Relaxed structures: Fm-3m CoSi2(111) on P63mc BeO(11-20)

5 cells of CoSi2(111) on 3 of BeO(11-20), with [1-21] along [1-101]; the film is strained by +3.8% and −3.7% in the plane and +0.5% along its normal. The learned potential PET-MAD placed the film on the substrate, for up to three pairs of terminations. DFT then relaxed up to 6 Å on each side of the interface, with the rest of the substrate held and the rest of the film rigid, and the same atoms of each slab alone.

The interface (72 Be, 20 Co, 72 O and 40 Si atoms), relaxed in r2SCAN+rVV10:
204
Lattice="4.3662 4.657 0 -8.7324 4.657 0 0 0 40.32" pbc="T T F"
O -3.793 3.904 6.635
O 0.573 3.904 6.635
O -5.976 5.413 6.635
O -1.61 5.413 6.635
O 2.756 5.413 6.635
O -3.793 8.561 6.635
Be -0.107 0.61 6.816
Be -6.658 4.052 6.816
Be -2.291 4.052 6.816
Be 2.075 4.052 6.816
Be -4.474 5.266 6.816
Be -0.107 5.266 6.816
Be -2.18 1.57 7.899
O 0.538 1.551 7.931
Be -4.364 3.09 7.898
O -1.646 3.109 7.93
Be 0.002 3.09 7.898
O 2.72 3.109 7.93
Be -6.546 6.227 7.899
O -3.828 6.208 7.931
Be -2.18 6.227 7.899
O 0.538 6.208 7.931
Be -4.364 7.746 7.898
O -1.646 7.766 7.93
Be -0.004 0.772 9.304
Be -6.554 3.886 9.304
O -3.833 3.877 9.288
Be -2.188 3.886 9.304
O 0.533 3.877 9.288
Be 2.179 3.886 9.304
O -6.017 5.438 9.288
Be -4.371 5.429 9.304
O -1.651 5.438 9.288
Be -0.004 5.429 9.304
O 2.715 5.438 9.288
O -3.833 8.534 9.288
Be -2.183 1.552 10.626
O 0.533 1.552 10.626
Be -4.366 3.105 10.626
O -1.65 3.105 10.626
Be 0 3.105 10.626
O 2.716 3.105 10.626
Be -6.549 6.209 10.626
O -3.833 6.209 10.626
Be -2.183 6.209 10.626
O 0.533 6.209 10.626
Be -4.366 7.762 10.626
O -1.65 7.762 10.626
Be 0 0.776 11.97
Be -6.549 3.881 11.97
O -3.833 3.881 11.97
Be -2.183 3.881 11.97
O 0.533 3.881 11.97
Be 2.183 3.881 11.97
O -6.016 5.433 11.97
Be -4.366 5.433 11.97
O -1.65 5.433 11.97
Be 0 5.433 11.97
O 2.716 5.433 11.97
O -3.833 8.538 11.97
Be -2.183 1.552 13.314
O 0.533 1.552 13.314
Be -4.366 3.105 13.314
O -1.65 3.105 13.314
Be 0 3.105 13.314
O 2.716 3.105 13.314
Be -6.549 6.209 13.314
O -3.833 6.209 13.314
Be -2.183 6.209 13.314
O 0.533 6.209 13.314
Be -4.366 7.762 13.314
O -1.65 7.762 13.314
Be 0 0.776 14.659
Be -6.549 3.881 14.659
O -3.833 3.881 14.659
Be -2.183 3.881 14.659
O 0.533 3.881 14.659
Be 2.183 3.881 14.659
O -6.016 5.433 14.659
Be -4.366 5.433 14.659
O -1.65 5.433 14.659
Be 0 5.433 14.659
O 2.716 5.433 14.659
O -3.833 8.538 14.659
Be -2.183 1.552 16.003
O 0.533 1.552 16.003
Be -4.366 3.105 16.003
O -1.65 3.105 16.003
Be 0 3.105 16.003
O 2.716 3.105 16.003
Be -6.549 6.209 16.003
O -3.833 6.209 16.003
Be -2.183 6.209 16.003
O 0.533 6.209 16.003
Be -4.366 7.762 16.003
O -1.65 7.762 16.003
Be -6.548 3.882 17.349
O -3.84 3.877 17.349
Be -2.188 3.882 17.334
Be -4.374 5.428 17.336
O -1.645 5.435 17.342
Be 0.004 5.433 17.347
O 2.721 5.428 17.347
O -3.832 8.542 17.346
Be 0.002 0.783 17.353
O 0.54 3.881 17.35
Be 2.185 3.878 17.353
O -6.024 5.433 17.359
O -1.65 3.109 18.643
Be -2.172 1.556 18.687
O 0.532 1.562 18.706
Be -4.369 3.094 18.702
Be -0.006 3.111 18.692
O 2.723 3.099 18.705
Be -6.555 6.209 18.72
O -3.841 6.2 18.65
Be -2.191 6.204 18.678
O 0.545 6.208 18.691
Be -4.363 7.755 18.663
O -1.655 7.759 18.698
Be -6.529 3.898 20.044
Be -2.21 3.869 20.009
O 0.557 3.91 20.05
Be -4.386 5.391 20.02
O -1.618 5.426 20.027
Be 0.011 5.429 20.029
O 2.74 5.393 20.037
O -3.801 8.574 20.035
Be -0.006 0.8 20.064
O -3.854 3.86 20.056
Be 2.191 3.882 20.06
O -6.038 5.427 20.092
Be -4.324 7.606 21.143
O -1.664 3.031 21.178
O -3.763 6.214 21.173
Be -2.128 1.582 21.319
O 2.833 3.04 21.345
Be -0.152 3.205 21.315
Be -2.248 6.238 21.259
O 0.512 1.686 21.375
O 0.594 6.198 21.351
O -1.616 7.736 21.382
Be -4.305 3.088 21.474
Be -6.593 6.179 21.498
Si -6.206 3.746 23.142
Si 0.716 5.715 23.125
Si -5.536 7.784 23.144
Si 0.059 1.814 23.206
Si -2.689 4.628 23.332
Co -0.574 4.049 23.846
Co -4.182 3.154 23.943
Co 2.774 5.145 23.886
Co -6.57 5.914 23.884
Co -3.487 6.893 23.855
Si -8.223 4.407 24.638
Si -1.288 6.237 24.637
Si -2.106 2.528 24.698
Si 1.413 3.401 24.721
Si -4.679 5.171 24.811
Si -4.149 3.12 26.238
Si -0.65 4.075 26.171
Si 2.823 5.04 26.182
Si -6.741 5.931 26.211
Si -3.308 6.884 26.173
Co -2.09 2.485 26.999
Co 1.404 3.401 26.985
Co -4.692 5.261 27.036
Co -1.258 6.194 26.95
Co -3.855 8.991 26.951
Si -0.044 1.788 27.745
Si -6.172 3.654 27.746
Si 0.813 5.526 27.739
Si -2.649 4.572 27.766
Si -5.279 7.377 27.756
Si -2.108 2.441 29.276
Si 1.385 3.372 29.276
Si -4.728 5.235 29.276
Si -1.235 6.166 29.276
Si -3.854 8.96 29.276
Co -0.052 1.754 30.059
Co -6.164 3.616 30.059
Co -2.671 4.548 30.059
Co 0.821 5.479 30.059
Co -5.291 7.342 30.059
Si -4.113 2.937 30.849
Si -0.62 3.868 30.849
Si 2.873 4.799 30.849
Si -6.733 5.731 30.849
Si -3.24 6.662 30.849
Si -0.057 1.771 32.357
Si -6.17 3.634 32.357
Si -2.677 4.565 32.357
Si 0.816 5.496 32.357
Si -5.296 7.359 32.357
Co -4.119 2.971 33.143
Co -0.626 3.902 33.143
Co 2.867 4.834 33.143
Co -6.739 5.765 33.143
Co -3.246 6.697 33.143
Si -2.069 2.294 33.776
Si 1.424 3.225 33.776
Si -4.689 5.088 33.776
Si -1.196 6.019 33.776
Si -3.815 8.813 33.776

The strained slab of Fm-3m CoSi2(111) alone (20 Co and 40 Si atoms), relaxed in r2SCAN+rVV10:
60
Lattice="4.3662 4.657 0 -8.7324 4.657 0 0 0 24" pbc="T T F"
Si -0.03 1.939 6.71
Si -6.142 3.802 6.71
Si -2.649 4.733 6.71
Si 0.844 5.664 6.71
Si -5.269 7.527 6.71
Co -4.095 3.125 7.391
Co -0.602 4.056 7.391
Co 2.891 4.987 7.391
Co -6.715 5.919 7.391
Co -3.222 6.85 7.391
Si -2.048 2.453 8.163
Si 1.445 3.384 8.163
Si -4.668 5.247 8.163
Si -1.175 6.178 8.163
Si -3.794 8.972 8.163
Si -4.1 3.133 9.668
Si -0.607 4.065 9.668
Si 2.886 4.996 9.668
Si -6.72 5.927 9.668
Si -3.226 6.859 9.668
Co -2.049 2.454 10.467
Co 1.444 3.386 10.467
Co -4.669 5.249 10.466
Co -1.176 6.18 10.467
Co -3.795 8.974 10.467
Si 0.004 1.77 11.225
Si -6.109 3.632 11.225
Si -2.616 4.564 11.225
Si 0.877 5.495 11.225
Si -5.236 7.358 11.225
Si -2.06 2.428 12.755
Si 1.433 3.36 12.755
Si -4.68 5.222 12.755
Si -1.187 6.154 12.755
Si -3.807 8.948 12.755
Co -0.004 1.741 13.538
Co -6.117 3.604 13.538
Co -2.624 4.535 13.538
Co 0.869 5.467 13.538
Co -5.244 7.329 13.538
Si -4.066 2.924 14.327
Si -0.573 3.855 14.327
Si 2.92 4.787 14.327
Si -6.686 5.718 14.327
Si -3.193 6.65 14.327
Si -0.009 1.758 15.835
Si -6.122 3.621 15.835
Si -2.629 4.552 15.835
Si 0.864 5.484 15.835
Si -5.249 7.346 15.835
Co -4.072 2.959 16.621
Co -0.579 3.89 16.621
Co 2.914 4.821 16.621
Co -6.691 5.753 16.621
Co -3.198 6.684 16.621
Si -2.021 2.281 17.254
Si 1.472 3.212 17.254
Si -4.641 5.075 17.254
Si -1.148 6.007 17.254
Si -3.768 8.801 17.254
